Relaxed point defects in MgCd4S5 (I-4m2)

Each is one defect in a periodic cell, named by the atoms that it adds and removes. Nearby atoms may have rearranged, and its site needn't be the most stable one. Unless it was free, the lattice is the bulk crystal's, which may come from another functional.

Mg in place of one S atom (Cd36Mg10S44, charge +3, atomic moments summing to 0.3 μB), relaxed in r2SCAN+rVV10:
90
Lattice="12.3347 0 0 0 12.3347 0 6.1674 6.1674 14.491" pbc="T T T"
Mg 0.014 8.225 0.015
Mg 8.243 8.223 0.009
S 4.114 2.053 1.301
S 8.168 2.057 1.273
S 12.385 2.057 1.283
S 4.11 6.17 1.301
S 8.229 6.162 1.342
S 4.118 10.271 1.299
S 8.23 10.285 1.341
S 12.341 6.164 1.359
S 12.343 10.286 1.359
Cd 10.273 2.066 2.553
Cd 2.081 2.056 2.768
Cd 6.144 2.057 2.782
Cd 2.092 6.2 2.795
Cd 6.144 6.205 2.777
Cd 10.274 6.26 2.77
Cd 2.1 10.237 2.787
Cd 6.148 10.243 2.781
Cd 10.275 10.197 2.766
S 6.099 4.122 4.235
S 6.106 12.328 4.237
S 10.225 4.024 4.327
S 2.087 4.099 4.265
S 2.058 8.222 4.316
S 6.172 8.223 4.29
S 10.303 8.23 4.35
S 2.099 12.34 4.256
S 10.23 12.434 4.33
Cd 12.409 4.414 5.615
Cd 12.415 11.988 5.58
Cd 4.108 4.169 5.782
Cd 8.028 4.31 5.75
Cd 4.129 8.223 5.765
Cd 8.2 8.222 5.762
Cd 12.376 8.217 5.815
Cd 8.033 12.138 5.755
Cd 4.113 12.275 5.784
Mg 10.369 14.396 5.804
S 8.298 14.392 7.119
S 4.155 14.39 7.193
S 4.131 6.183 7.257
S 8.217 6.214 7.297
S 12.345 6.169 7.317
S 8.218 10.231 7.297
S 4.134 10.262 7.258
S 12.347 10.271 7.316
Cd 6.16 14.391 8.744
Cd 6.149 6.195 8.774
Cd 10.261 6.203 8.762
Cd 14.452 6.202 8.751
Cd 10.261 10.246 8.761
Cd 14.454 10.243 8.752
Cd 6.151 10.251 8.777
Cd 10.054 14.398 8.985
Cd 14.843 14.39 9.034
S 6.173 8.222 10.246
S 10.29 8.225 10.234
S 14.403 8.222 10.234
S 6.203 12.349 10.186
S 10.313 12.305 10.22
S 14.408 12.297 10.23
S 6.201 16.434 10.185
S 10.308 16.484 10.228
S 14.407 16.484 10.23
Cd 8.233 8.224 11.708
Cd 12.348 8.222 11.703
Cd 16.455 8.222 11.716
Cd 8.232 12.327 11.716
Cd 12.36 12.346 11.734
Cd 16.5 12.316 11.722
Cd 12.36 16.433 11.735
Cd 8.225 16.459 11.72
Cd 16.499 16.466 11.722
S 8.236 6.168 13.177
S 12.336 6.164 13.166
S 16.459 6.169 13.196
S 8.236 10.282 13.174
S 12.335 10.282 13.166
S 16.46 10.277 13.196
S 8.223 14.392 13.167
S 12.353 14.389 13.193
S 16.464 14.391 13.176
Mg 6.19 10.303 14.48
Mg 10.287 10.278 14.485
Mg 14.384 10.3 14.467
Mg 10.278 14.387 14.478
Mg 6.189 18.481 14.479
Mg 10.289 18.498 14.485
Mg 14.384 18.483 14.468

Mg in place of one S atom (Cd36Mg10S44, charge +1, atomic moments summing to 0.5 μB), relaxed in r2SCAN+rVV10:
90
Lattice="12.3347 0 0 0 12.3347 0 6.1674 6.1674 14.491" pbc="T T T"
Mg 4.086 0.02 0.017
Mg 0.015 8.183 0.016
Mg 4.086 8.185 0.027
Mg 8.232 8.188 0.007
Mg 0.025 12.323 0.002
S 8.149 2.081 1.25
S 4.046 2.094 1.327
S 12.39 2.075 1.284
S 4.095 10.269 1.293
S 8.211 10.261 1.307
S 12.335 10.259 1.323
S 4.027 6.147 1.393
S 8.233 6.145 1.371
S 12.336 6.13 1.371
Cd 10.256 2.076 2.579
Cd 6.121 2.083 2.773
Cd 10.291 6.115 2.849
Cd 6.128 6.184 2.794
Cd 2.062 10.222 2.804
Cd 6.14 10.238 2.771
Cd 10.268 10.176 2.766
Cd 2.039 2.093 2.894
Cd 1.995 6.058 2.953
S 6.077 12.331 4.213
S 10.163 12.345 4.207
S 6.073 4.12 4.28
S 2.073 8.192 4.308
S 6.18 8.221 4.3
S 10.291 8.179 4.314
S 2.063 12.294 4.254
S 10.301 3.978 4.392
S 14.168 4.036 4.514
Cd 8.032 12.148 5.72
Mg 10.315 14.256 5.705
Cd 4.017 4.148 5.761
Cd 8.084 4.207 5.758
Cd 4.126 8.207 5.779
Cd 8.226 8.193 5.78
Cd 12.364 8.21 5.783
Cd 4.074 12.281 5.756
Cd 12.456 12.456 5.862
Cd 12.364 3.768 6.396
S 12.373 10.3 7.215
S 8.366 14.345 7.155
S 4.162 14.379 7.215
S 4.122 6.162 7.276
S 8.25 6.17 7.294
S 12.353 6.175 7.276
S 8.252 10.233 7.282
S 4.141 10.264 7.257
Cd 10.863 14.714 8.515
Cd 14.397 6.212 8.745
Cd 6.184 10.245 8.746
Cd 14.406 10.237 8.706
Cd 10.349 10.413 8.724
Cd 6.252 14.38 8.692
Cd 6.177 6.168 8.75
Cd 10.326 6.246 8.785
Cd 14.734 14.412 8.96
S 10.377 12.603 9.994
S 6.176 8.21 10.229
S 14.395 8.237 10.244
S 10.285 8.341 10.188
S 6.219 12.342 10.165
S 14.407 12.303 10.205
S 6.187 16.412 10.183
S 10.29 16.51 10.236
S 14.383 16.486 10.256
Cd 8.356 12.419 11.551
Cd 12.286 12.379 11.638
Cd 16.459 8.217 11.705
Cd 8.248 8.255 11.69
Cd 12.315 8.252 11.696
Cd 16.507 12.315 11.678
Cd 8.234 16.438 11.698
Cd 16.49 16.449 11.715
Cd 12.299 16.449 11.758
S 12.303 10.34 13.146
S 8.251 10.372 13.086
S 8.225 6.183 13.152
S 12.313 6.2 13.187
S 16.457 6.163 13.196
S 16.461 10.283 13.18
S 8.223 14.374 13.163
S 12.327 14.37 13.206
S 16.46 14.366 13.173
Mg 6.218 10.304 14.445
Mg 14.368 10.321 14.444
Mg 10.252 10.312 14.484
Mg 14.377 18.486 14.476

Cd in place of one S atom (Cd37Mg9S44, charge +2), relaxed in r2SCAN+rVV10:
90
Lattice="12.3347 0 0 0 12.3347 0 6.1674 6.1674 14.491" pbc="T T T"
Mg 4.115 0.001 -0.001
Mg 0.001 4.119 -0.001
Mg 0.002 12.326 0
S 4.12 2.054 1.318
S 8.212 2.053 1.316
S 12.337 2.055 1.308
S 4.122 6.164 1.306
S 8.213 6.165 1.306
S 12.336 6.168 1.33
S 4.124 10.275 1.306
S 8.214 10.276 1.307
S 12.336 10.276 1.329
Cd 10.28 2.055 2.746
Cd 2.054 2.054 2.753
Cd 6.166 2.053 2.799
Cd 2.081 6.198 2.771
Cd 6.167 6.169 2.797
Cd 10.255 6.199 2.77
Cd 2.081 10.243 2.769
Cd 10.257 10.245 2.771
Cd 6.169 10.271 2.797
S 2.101 4.103 4.261
S 6.167 4.108 4.275
S 10.232 4.103 4.259
S 2.044 8.222 4.305
S 6.167 8.22 4.275
S 10.293 8.222 4.306
S 2.104 12.339 4.259
S 6.169 12.333 4.274
S 10.234 12.343 4.259
Cd 12.333 4.52 5.462
Cd 12.337 11.919 5.46
Cd 4.125 8.222 5.745
Cd 8.211 8.221 5.743
Cd 4.145 4.164 5.763
Cd 8.19 4.161 5.762
Cd 12.337 8.22 5.789
Cd 4.146 12.279 5.761
Cd 8.191 12.28 5.762
S 4.129 6.182 7.245
S 8.209 6.181 7.243
S 4.129 10.261 7.244
S 8.208 10.261 7.243
S 4.114 14.389 7.188
S 8.227 14.388 7.19
Cd 12.327 14.382 7.242
S 12.336 6.163 7.298
S 12.336 10.278 7.297
Cd 6.169 6.181 8.743
Cd 10.228 6.201 8.725
Cd 14.444 6.198 8.726
Cd 10.227 10.245 8.724
Cd 14.444 10.244 8.726
Cd 6.169 10.265 8.743
Cd 6.171 14.39 8.698
Cd 9.872 14.392 9.027
Cd 14.808 14.39 9.026
S 6.172 8.223 10.213
S 10.285 8.223 10.212
S 14.394 8.222 10.212
S 6.17 12.347 10.181
S 10.291 12.288 10.226
S 14.384 12.287 10.226
S 6.168 16.433 10.182
S 10.288 16.495 10.23
S 14.385 16.491 10.228
Cd 8.224 8.223 11.689
Cd 12.34 8.22 11.688
Cd 16.456 8.223 11.69
Cd 8.194 12.311 11.714
Cd 12.338 12.334 11.738
Cd 16.482 12.311 11.715
Cd 12.337 16.442 11.738
Cd 8.191 16.472 11.717
Cd 16.482 16.471 11.718
S 8.224 6.179 13.18
S 12.334 6.174 13.171
S 16.448 6.178 13.182
S 8.224 10.269 13.179
S 12.336 10.267 13.169
S 16.447 10.268 13.18
S 8.222 14.39 13.155
S 12.335 14.388 13.18
S 16.449 14.39 13.157
Mg 14.387 6.168 14.489
Mg 10.283 10.272 14.488
Mg 14.388 10.273 14.489
Mg 6.168 14.389 14.488
Mg 10.271 14.386 14.486
Mg 14.399 14.389 14.487

Cd in place of one S atom (Cd37Mg9S44, charge +4), relaxed in r2SCAN+rVV10:
90
Lattice="12.3347 0 0 0 12.3347 0 6.1674 6.1674 14.491" pbc="T T T"
S 4.13 2.052 1.305
S 8.159 2.055 1.287
S 12.403 2.055 1.282
S 4.146 6.173 1.279
S 8.22 6.165 1.329
S 4.147 10.267 1.28
S 8.218 10.279 1.328
S 12.382 10.276 1.348
S 12.381 6.17 1.35
Cd 10.285 2.064 2.49
Cd 2.093 2.052 2.748
Cd 10.286 6.382 2.672
Cd 10.286 10.084 2.669
Cd 6.141 2.054 2.791
Cd 2.148 6.217 2.767
Cd 6.153 6.202 2.785
Cd 2.149 10.224 2.768
Cd 6.153 10.244 2.788
S 2.137 4.101 4.235
S 6.12 4.114 4.243
S 2.132 12.339 4.238
S 6.118 12.331 4.246
S 10.248 4.11 4.279
S 2.043 8.22 4.321
S 6.171 8.222 4.288
S 10.244 12.353 4.283
S 10.326 8.233 4.379
Cd 12.437 4.742 5.372
Cd 12.427 11.702 5.373
Cd 10.202 14.401 5.678
Cd 4.13 4.171 5.796
Cd 8.007 4.371 5.776
Cd 4.126 8.219 5.757
Cd 8.192 8.231 5.753
Cd 8.006 12.096 5.782
Cd 4.126 12.267 5.796
Cd 12.394 8.222 5.875
S 4.142 14.387 7.193
S 8.249 14.398 7.206
S 4.138 6.186 7.253
S 8.213 6.245 7.318
S 12.347 6.153 7.342
S 8.211 10.214 7.318
S 4.138 10.252 7.254
S 12.347 10.29 7.343
Cd 6.136 6.207 8.788
Cd 10.25 6.218 8.769
Cd 14.476 6.201 8.761
Cd 6.136 10.24 8.789
Cd 10.249 10.229 8.767
Cd 14.476 10.238 8.761
Cd 6.05 14.391 8.838
Cd 14.882 14.386 9.084
Cd 9.756 14.391 9.246
S 10.299 8.224 10.246
S 14.405 8.22 10.234
S 6.201 12.327 10.212
S 14.411 12.285 10.236
S 6.203 16.454 10.211
S 14.412 16.489 10.236
S 6.169 8.222 10.263
S 10.302 12.261 10.253
S 10.303 16.521 10.253
Cd 8.236 8.224 11.705
Cd 12.359 8.221 11.708
Cd 16.448 8.222 11.724
Cd 12.369 12.337 11.74
Cd 16.49 12.303 11.746
Cd 12.371 16.439 11.741
Cd 16.491 16.476 11.745
Cd 8.22 12.282 11.759
Cd 8.221 16.499 11.759
S 8.243 14.391 13.143
S 8.24 6.192 13.202
S 12.343 6.166 13.166
S 16.457 6.176 13.211
S 8.239 10.254 13.203
S 12.342 10.276 13.166
S 16.458 10.268 13.212
S 12.358 14.388 13.173
S 16.473 14.39 13.183
Mg 10.303 6.167 14.484
Mg 6.188 10.3 14.482
Mg 10.302 10.271 14.484
Mg 14.381 10.292 14.468
Mg 6.21 14.389 14.478
Mg 10.293 14.387 14.459
Mg 14.402 14.389 14.476
Mg 6.188 18.48 14.479
Mg 14.381 18.487 14.468

Cd in place of one S atom (Cd37Mg9S44, charge -2), relaxed in r2SCAN+rVV10:
90
Lattice="12.3347 0 0 0 12.3347 0 6.1674 6.1674 14.491" pbc="T T T"
Mg 4.13 0.015 -0.001
Mg 4.121 4.105 0.001
Mg 12.331 0.043 0.051
Mg 12.351 4.068 0.061
S 8.141 6.192 1.24
S 8.17 2.045 1.305
S 4.163 2.062 1.31
S 4.15 6.181 1.277
S 12.34 6.175 1.296
S 4.184 10.262 1.253
S 8.18 10.268 1.278
S 12.331 10.281 1.304
S 12.339 2.052 1.411
Cd 10.216 6.284 2.686
Cd 2.113 10.216 2.711
Cd 2.128 2.084 2.81
Cd 10.21 2.05 2.8
Cd 6.162 6.12 2.85
Cd 2.09 6.228 2.759
Cd 10.242 10.24 2.756
Cd 6.169 2.057 2.87
Cd 6.169 10.325 2.851
S 10.03 4.212 4.076
S 2.26 12.277 4.124
S 2.118 4.178 4.205
S 10.2 12.292 4.205
S 2.05 8.238 4.276
S 6.167 8.222 4.269
S 10.288 8.234 4.279
S 6.139 4.093 4.37
S 6.184 12.353 4.37
Cd 12.175 3.925 5.355
Cd 12.438 12.522 5.391
Cd 4.111 8.219 5.756
Cd 8.223 8.222 5.754
Cd 12.339 8.225 5.819
Cd 4.059 4.043 5.851
Cd 8.231 4.046 5.856
Cd 4.104 12.401 5.867
Cd 8.259 12.399 5.855
S 12.337 6.015 7.072
S 12.336 10.435 7.082
S 4.114 6.167 7.243
S 8.217 6.173 7.241
S 4.119 10.268 7.245
S 8.219 10.273 7.244
Cd 12.36 14.429 7.239
S 3.958 14.39 7.415
S 8.386 14.391 7.408
Cd 14.324 6.105 8.636
Cd 10.348 6.15 8.62
Cd 10.342 10.304 8.636
Cd 14.327 10.274 8.631
Cd 6.166 6.164 8.728
Cd 6.167 10.272 8.733
Cd 6.171 14.389 8.667
Cd 14.193 14.217 9.123
Cd 10.472 14.484 9.105
S 10.296 8.231 10.119
S 14.372 8.185 10.117
S 6.167 8.218 10.219
S 6.179 12.339 10.208
S 6.182 16.438 10.208
S 10.235 12.247 10.285
S 14.454 16.495 10.277
S 14.49 12.078 10.409
S 10.221 16.645 10.364
Cd 8.267 8.22 11.638
Cd 12.335 8.216 11.618
Cd 16.399 8.215 11.637
Cd 8.182 12.294 11.734
Cd 12.33 12.259 11.686
Cd 12.364 16.512 11.678
Cd 16.505 16.478 11.722
Cd 16.562 12.271 11.801
Cd 8.158 16.501 11.774
S 12.334 14.389 13.074
S 8.21 6.235 13.236
S 12.346 6.212 13.179
S 16.463 6.202 13.207
S 8.215 10.231 13.211
S 12.327 10.219 13.182
S 16.473 10.194 13.247
S 8.227 14.385 13.183
S 16.454 14.395 13.189
Mg 10.324 14.386 14.434
Mg 14.348 14.405 14.426
Mg 14.389 6.172 14.486
Mg 14.376 10.262 14.489
Mg 6.175 14.398 14.488

Cd in place of one S atom (Cd37Mg9S44, charge +1, atomic moments summing to 0.4 μB), relaxed in r2SCAN+rVV10:
90
Lattice="12.3347 0 0 0 12.3347 0 6.1674 6.1674 14.491" pbc="T T T"
Mg 12.331 4.102 0.009
Mg 8.222 12.339 0.013
Mg 12.322 12.341 0.033
S 4.131 2.063 1.311
S 8.22 2.057 1.329
S 12.326 2.061 1.344
S 4.131 6.163 1.296
S 8.205 6.161 1.304
S 12.325 6.155 1.334
S 4.153 10.257 1.27
S 8.215 10.265 1.3
S 12.323 10.257 1.31
Cd 2.091 10.18 2.713
Cd 2.069 2.028 2.766
Cd 6.167 2.049 2.81
Cd 10.271 2.013 2.801
Cd 2.084 6.181 2.76
Cd 6.165 6.162 2.808
Cd 10.245 6.17 2.778
Cd 10.259 10.231 2.783
Cd 6.172 10.283 2.801
S 2.197 12.256 4.148
S 2.116 4.099 4.246
S 6.17 4.105 4.292
S 10.217 4.09 4.275
S 2.044 8.195 4.294
S 6.167 8.223 4.274
S 10.282 8.196 4.297
S 6.198 12.335 4.293
S 10.266 12.29 4.266
Cd 12.341 4.433 5.476
Cd 12.452 12.204 5.516
Cd 4.119 8.225 5.744
Cd 4.137 4.141 5.777
Cd 8.188 4.115 5.808
Cd 8.212 8.224 5.753
Cd 12.329 8.234 5.779
Cd 4.141 12.294 5.753
Cd 8.238 12.318 5.78
S 4.125 6.179 7.245
S 8.212 6.177 7.246
S 4.124 10.265 7.241
S 8.215 10.267 7.242
S 12.329 10.315 7.219
S 4.093 14.381 7.221
Cd 12.309 14.361 7.242
S 12.328 6.147 7.268
S 8.264 14.382 7.268
Cd 6.172 6.174 8.744
Cd 10.24 6.193 8.735
Cd 14.423 6.189 8.713
Cd 14.396 10.241 8.679
Cd 6.173 10.265 8.732
Cd 10.265 10.289 8.706
Cd 6.182 14.382 8.708
Cd 14.711 14.395 9.011
Cd 10.152 14.506 8.971
S 6.174 8.222 10.213
S 14.392 8.224 10.196
S 10.286 8.251 10.195
S 6.145 12.335 10.189
S 10.239 12.319 10.219
S 14.373 12.27 10.212
S 6.142 16.433 10.193
S 14.38 16.504 10.244
S 10.203 16.584 10.34
Cd 8.235 8.226 11.685
Cd 12.336 8.222 11.677
Cd 16.449 8.22 11.68
Cd 8.181 12.314 11.703
Cd 12.296 12.327 11.684
Cd 16.454 12.299 11.706
Cd 12.309 16.459 11.724
Cd 16.465 16.473 11.727
Cd 8.126 16.481 11.773
S 12.34 14.379 13.144
S 8.205 6.207 13.218
S 12.346 6.187 13.178
S 16.447 6.185 13.191
S 8.215 10.269 13.185
S 12.338 10.276 13.157
S 16.444 10.26 13.183
S 8.204 14.377 13.175
S 16.434 14.378 13.151
Mg 10.287 6.173 14.489
Mg 10.286 10.273 14.475
Mg 14.381 10.267 14.488
Mg 10.286 14.375 14.455
Mg 14.382 14.381 14.476
Mg 18.482 14.369 14.487

Cd in place of one S atom (Cd37Mg9S44, charge +3, atomic moments summing to 0.5 μB), relaxed in r2SCAN+rVV10:
90
Lattice="12.3347 0 0 0 12.3347 0 6.1674 6.1674 14.491" pbc="T T T"
Mg 0.012 8.224 0.005
Mg 8.243 8.222 0.008
S 4.109 2.052 1.301
S 8.167 2.056 1.283
S 12.354 2.056 1.3
S 4.124 6.169 1.295
S 8.231 6.16 1.338
S 4.125 10.271 1.297
S 8.23 10.285 1.337
S 12.348 10.283 1.35
S 12.346 6.166 1.35
Cd 10.252 2.066 2.608
Cd 2.066 2.054 2.751
Cd 6.139 2.054 2.783
Cd 2.103 6.207 2.776
Cd 6.154 6.194 2.783
Cd 10.279 6.266 2.763
Cd 2.104 10.24 2.779
Cd 10.28 10.196 2.761
Cd 6.155 10.25 2.785
S 2.109 4.102 4.247
S 6.112 4.114 4.241
S 6.112 12.33 4.243
S 10.224 4.057 4.305
S 2.056 8.222 4.311
S 6.175 8.222 4.283
S 10.305 8.23 4.348
S 2.105 12.344 4.251
S 10.223 12.401 4.305
Cd 12.409 4.543 5.508
Cd 12.403 11.902 5.509
Cd 8.059 4.268 5.747
Cd 8.061 12.18 5.748
Cd 4.121 4.167 5.782
Cd 4.132 8.221 5.754
Cd 8.2 8.223 5.759
Cd 12.374 8.222 5.813
Cd 4.12 12.275 5.784
Cd 10.699 14.395 6.044
S 8.265 14.391 7.144
S 4.148 14.389 7.194
S 4.131 6.184 7.251
S 8.21 6.201 7.277
S 12.34 6.174 7.319
S 8.211 10.245 7.276
S 4.133 10.258 7.252
S 12.34 10.271 7.32
Cd 10.242 6.207 8.747
Cd 14.455 6.201 8.744
Cd 10.241 10.238 8.748
Cd 14.456 10.243 8.744
Cd 6.153 6.195 8.764
Cd 6.155 10.252 8.766
Cd 6.146 14.391 8.756
Cd 9.912 14.391 9.082
Cd 14.866 14.389 9.056
S 6.174 8.223 10.237
S 10.29 8.222 10.227
S 14.4 8.222 10.224
S 6.189 12.342 10.19
S 10.298 12.282 10.235
S 14.397 12.292 10.227
S 6.188 16.44 10.189
S 10.297 16.5 10.236
S 14.398 16.486 10.226
Cd 8.233 8.223 11.7
Cd 12.35 8.221 11.698
Cd 16.454 8.223 11.703
Cd 8.21 12.311 11.73
Cd 12.354 12.345 11.737
Cd 16.486 12.308 11.725
Cd 12.355 16.433 11.736
Cd 8.208 16.472 11.728
Cd 16.486 16.473 11.724
S 8.228 6.177 13.183
S 12.335 6.165 13.163
S 16.453 6.176 13.192
S 8.227 10.269 13.182
S 12.334 10.278 13.163
S 16.453 10.27 13.192
S 8.224 14.392 13.159
S 12.353 14.389 13.19
S 16.46 14.391 13.168
Mg 10.288 6.163 14.482
Mg 6.178 10.293 14.486
Mg 10.286 10.275 14.482
Mg 14.382 10.292 14.471
Mg 10.278 14.388 14.476
Mg 6.178 18.489 14.484
Mg 14.382 18.488 14.472

Cd in place of one S atom (Cd37Mg9S44, charge -1, atomic moments summing to 0.5 μB), relaxed in r2SCAN+rVV10:
90
Lattice="12.3347 0 0 0 12.3347 0 6.1674 6.1674 14.491" pbc="T T T"
Mg 12.332 0.039 0.046
Mg 4.119 4.103 0.001
Mg 8.21 4.095 -0.001
Mg 12.343 4.068 0.053
S 8.173 2.046 1.306
S 4.163 2.059 1.311
S 4.153 6.18 1.279
S 8.149 6.186 1.255
S 12.337 6.171 1.302
S 4.181 10.263 1.263
S 8.182 10.265 1.282
S 12.336 10.279 1.307
S 12.339 2.051 1.407
Cd 10.222 6.272 2.701
Cd 2.111 10.21 2.717
Cd 10.214 2.049 2.793
Cd 2.127 2.075 2.802
Cd 6.161 6.122 2.85
Cd 2.092 6.229 2.752
Cd 10.245 10.234 2.752
Cd 6.169 2.057 2.864
Cd 6.173 10.326 2.85
S 10.049 4.197 4.102
S 2.258 12.274 4.133
S 2.139 4.173 4.198
S 10.189 12.29 4.2
S 2.05 8.231 4.285
S 6.168 8.224 4.271
S 10.288 8.232 4.287
S 6.141 4.091 4.372
S 6.185 12.356 4.372
Cd 12.216 3.931 5.333
Cd 12.423 12.523 5.367
Cd 4.115 8.217 5.756
Cd 8.221 8.225 5.754
Cd 12.339 8.226 5.816
Cd 4.065 4.042 5.856
Cd 8.223 4.051 5.858
Cd 4.11 12.395 5.864
Cd 8.26 12.398 5.855
S 12.333 6.008 7.071
S 12.339 10.44 7.082
S 4.113 6.166 7.243
S 8.214 6.176 7.241
S 4.122 10.266 7.245
S 8.222 10.275 7.244
Cd 12.353 14.422 7.238
S 3.952 14.386 7.416
S 8.389 14.392 7.409
Cd 14.324 6.112 8.632
Cd 10.342 6.156 8.623
Cd 10.343 10.305 8.635
Cd 14.333 10.269 8.632
Cd 6.164 6.169 8.729
Cd 6.171 10.271 8.732
Cd 6.17 14.389 8.67
Cd 14.198 14.259 9.144
Cd 10.471 14.467 9.127
S 10.3 8.232 10.117
S 14.368 8.189 10.116
S 6.167 8.22 10.217
S 6.177 12.339 10.2
S 6.176 16.438 10.2
S 10.234 12.234 10.291
S 14.45 16.518 10.284
S 14.476 12.1 10.383
S 10.219 16.641 10.355
Cd 8.268 8.225 11.639
Cd 12.334 8.217 11.625
Cd 16.4 8.214 11.638
Cd 8.178 12.297 11.737
Cd 12.33 12.262 11.695
Cd 12.354 16.51 11.685
Cd 16.507 16.48 11.729
Cd 16.55 12.277 11.785
Cd 8.153 16.5 11.768
S 12.334 14.389 13.079
S 8.21 6.233 13.224
S 12.342 6.211 13.178
S 16.461 6.204 13.205
S 8.212 10.234 13.208
S 12.329 10.222 13.182
S 16.467 10.203 13.23
S 8.225 14.39 13.18
S 16.451 14.392 13.183
Mg 10.321 14.387 14.439
Mg 14.349 14.398 14.434
Mg 10.295 6.18 14.489
Mg 14.386 6.17 14.487
Mg 6.172 14.394 14.488
